Relaxed surfaces of KSr7V4O16TeI (P1)

Miller indices refer to the conventional cell with roughly a = 5.5 Å, b = 5.6 Å, c = 20.6 Å, alpha = 96.6°, beta = 90.2°, gamma = 118.5°. A slab's termination, or an adsorbate's site, needn't be the most stable one. Unless it was free, the lattice is the bulk crystal's, which may come from another functional.

A (001) slab (1 I, 1 K, 16 O, 7 Sr, 1 Te and 4 V atoms), relaxed in r2SCAN with the first 16 atoms held:
30
Lattice="5.5893 0 0 2.6636 4.9068 0 0 0 33.359" pbc="T T F"
O 6.421 2.724 13.277
Sr 3.151 1.358 13.376
O 3.728 4.576 13.581
V 6.167 2.909 14.937
O 4.643 2.293 15.407
O 6.358 4.552 15.399
O 1.836 1.981 15.644
Sr 3.316 4.542 16.002
Sr 3.425 1.295 17.521
O 4.926 3.871 17.887
O 5.98 1.277 18.149
O 2.119 3.527 18.168
V 6.168 2.923 18.591
O 3.024 1.299 20.041
Sr 3.627 4.449 20.134
O 5.861 3.113 20.244
I 6.097 3.027 7.76
K 3.288 1.362 8.955
Sr 6.089 2.97 10.976
O 1.762 0.713 11.148
O 3.508 3.011 11.305
O 4.643 0.244 11.596
V 3.308 4.597 11.923
V 3.492 1.218 21.69
O 5.039 0.527 21.938
O 3.445 2.809 22.333
O 2.304 0.283 22.487
Sr 6.359 2.803 22.521
Sr 3.667 4.397 24.662
Te 6.426 2.756 25.605
